Computed properties of NdHI2 (P63/mmc)

This crystal was modelled from LaHI2 (P63/mmc; itself a constructed crystal) by replacing La by Nd.

How was it computed?
Structure relaxed by rVV10 in our DFT code. Also run on that structure: the hybrid HSE06+D3(BJ) (our DFT code) and rVV10+SOC (VASP).

Computing times, on virtual CPUs of a shared AMD EPYC server
Method | k-points | One run
rVV10 (our DFT code) | 10×10×2 | 60 s on 2 CPUs
rVV10+SOC (VASP) | 10×10×2 | not given
r2SCAN+D3(BJ) (VASP) | 10×10×2 | not given
SCAN+rVV10 (VASP) | 10×10×2 | not given
HSE12s (VASP) | 6×6×1 | not given
HSE06+D3(BJ) (our DFT code) | 10×10×2 | 2.4 min on 12 CPUs
One run is the wall time to compute the 8-atom cell from scratch, at fixed geometry with those k-points, plus any analysis of its bands, orbitals and charges, which differs between methods.

The formation energy's elemental references include the I2 molecule. rVV10: Without U the 4f levels lie too near the Fermi level. HSE06+D3(BJ): An open 4f shell can settle in one of several states, which need not be the lowest. rVV10+SOC: Without U the 4f levels lie too near the Fermi level; the spins' axis needn't be the easy one; such a functional's orbital moments tend to be too small, by 30 to 50% in metallic Fe and Co and several times over in CoO; the orbital moments and any gap depend on which of an open shell's states the run finds, which needn't be the lowest. The spins were started parallel, and another order may lie lower. The geometry comes from the rVV10 functional, which tends to make lattice constants too large, by up to about 3%.

Where are the atoms?
The crystal is hexagonal, P63/mmc (No. 194), with a = 4.150 Å, c = 15.339 Å. Its sites are H 2c (1/3, 2/3, 1/4); I 4f (2/3, 1/3, 0.1085); Nd 2b (0, 0, 1/4).

What does the calculation predict?
Property | Method and value
Band gap (eV) | rVV10 gives 0.47, HSE06+D3(BJ) gives 2.93, rVV10+SOC gives 0.32
Formation energy (eV/atom) | rVV10 gives −1.488
Spin moment per atom (μB) | rVV10 gives 0.75, HSE06+D3(BJ) gives 0.75, rVV10+SOC gives 0.75
Volume per atom (Å³) | rVV10 gives 28.59

In rVV10 the valence edge is mainly Nd f; the conduction edge is mainly Nd f.